Crystal record: SrFeAlSe4 (P4/nbm)

This crystal was modelled from SrGaAlSe4 (P4/nbm; itself a constructed crystal) by replacing Ga by Fe.

Method
HSE06: hybrid DFT (VASP), gave the structure
r2SCAN: meta-GGA DFT (VASP), relaxed for itself
MACE-MPA-0: machine-learned potential, relaxed for itself
PBEsol: plane-wave DFT (Quantum ESPRESSO), relaxed for itself

Computing times, on virtual CPUs of a shared Intel Xeon server
Method | k-points | One run
HSE06 (VASP) | 2×2×3 | not given
PBEsol (Quantum ESPRESSO) | 5×5×6 | 6.6 min on 16 CPUs
r2SCAN (VASP) | 5×5×6 | not given
MACE-MPA-0 | n/a | under 1 s on 1 CPU
One run is the wall time to compute the 14-atom cell from scratch, at fixed geometry with those k-points, plus any analysis of its bands, orbitals and charges, which differs between methods. Semilocal runs correct the energies, forces and stresses of HSE06 (VASP) for a coarse k-mesh, and a single run's time leaves them out.

The HSE06 k-mesh is coarse, which can put its gap about 0.05 eV off. The spins were started parallel, and another order may lie lower.

Structure
The crystal is tetragonal (P4/nbm). Its primitive cell in extended XYZ format, in Å:
14
Lattice="7.823 0 0 0 7.823 0 0 0 6.2258" pbc="T T T"
Al 3.912 0 0
Al 0 3.912 0
Fe 3.912 0 3.113
Fe 0 3.912 3.113
Se 6.524 5.211 1.53
Se 5.211 6.524 4.696
Se 2.612 6.524 1.53
Se 1.299 5.211 4.696
Se 1.299 2.612 1.53
Se 2.612 1.299 4.696
Se 5.211 1.299 1.53
Se 6.524 2.612 4.696
Sr 0 0 0
Sr 3.912 3.912 0

Properties
Property | HSE06 | r2SCAN | MACE-MPA-0 | PBEsol
Band gap (eV) | 1.68 | 0.73 | n/a | n/a
Formation energy (eV/atom) | −1.194 | −1.170 | −0.909 | n/a
Spin moment per atom (μB) | 0.71 | 0.71 | n/a | 0.69
Volume per atom (Å³) | 27.22 | 27.11 | 27.18 | 25.54
Bulk modulus (GPa) | n/a | n/a | 27 | n/a

In HSE06 the valence edge is mainly Se p.

Stability
At 0 K, MACE-MPA-0 finds no imaginary vibration in a supercell of 28 atoms.